Relaxed structures: RbPb2PBr2

In RbPb2PBr2, one P atom in 4 was replaced by S or Ge. All runs used one cell of 24 atoms, in which the atoms and the lattice relaxed.

S substituting for P in RbPb2PBr2 (P-6m2), 1 in 4, spin-polarized, relaxed in r2SCAN (VASP):
{"group": "P-6m2", "cell": {"a": 8.502, "c": 12.558}, "sites": [["Br", "2h", "1/3", "2/3", 0.3185], ["Br", "6n", 0.3337, 0.1668, 0.3174], ["P", "3j", 0.0029, 0.5015, 0], ["Pb", "2i", "2/3", "1/3", 0.1332], ["Pb", "6n", 0.1718, 0.3436, 0.135], ["Rb", "1f", "2/3", "1/3", 0.5], ["Rb", "3k", 0.165, 0.3301, 0.5], ["S", "1a", 0, 0, 0]]}

S substituting for P in RbPb2PBr2 (P-6m2), 1 in 4, spin-polarized, relaxed in PBE (VASP):
{"group": "P-6m2", "cell": {"a": 8.651, "c": 12.506}, "sites": [["Br", "2h", "1/3", "2/3", 0.3196], ["Br", "6n", 0.3336, 0.1668, 0.3156], ["P", "3j", 0.0034, 0.5017, 0], ["Pb", "2i", "2/3", "1/3", 0.1333], ["Pb", "6n", 0.1724, 0.3448, 0.1347], ["Rb", "1f", "2/3", "1/3", 0.5], ["Rb", "3k", 0.1645, 0.3289, 0.5], ["S", "1a", 0, 0, 0]]}

Ge substituting for P in RbPb2PBr2 (P-6m2), 1 in 4, spin-polarized, relaxed in r2SCAN (VASP):
{"group": "P-6m2", "cell": {"a": 8.535, "c": 12.493}, "sites": [["Br", "2h", "1/3", "2/3", 0.3253], ["Br", "6n", 0.3367, 0.1683, 0.315], ["Ge", "1a", 0, 0, 0], ["P", "3j", 0.0026, 0.5013, 0], ["Pb", "2i", "2/3", "1/3", 0.1347], ["Pb", "6n", 0.1689, 0.3379, 0.1329], ["Rb", "1f", "2/3", "1/3", 0.5], ["Rb", "3k", 0.1644, 0.3288, 0.5]]}

Ge substituting for P in RbPb2PBr2 (P-6m2), 1 in 4, spin-polarized, relaxed in PBE (VASP):
{"group": "P-6m2", "cell": {"a": 8.645, "c": 12.533}, "sites": [["Br", "2h", "1/3", "2/3", 0.3249], ["Br", "6n", 0.3371, 0.1685, 0.3146], ["Ge", "1a", 0, 0, 0], ["P", "3j", 0.0031, 0.5016, 0], ["Pb", "2i", "2/3", "1/3", 0.1346], ["Pb", "6n", 0.1696, 0.3392, 0.1328], ["Rb", "1f", "2/3", "1/3", 0.5], ["Rb", "3k", 0.1648, 0.3296, 0.5]]}
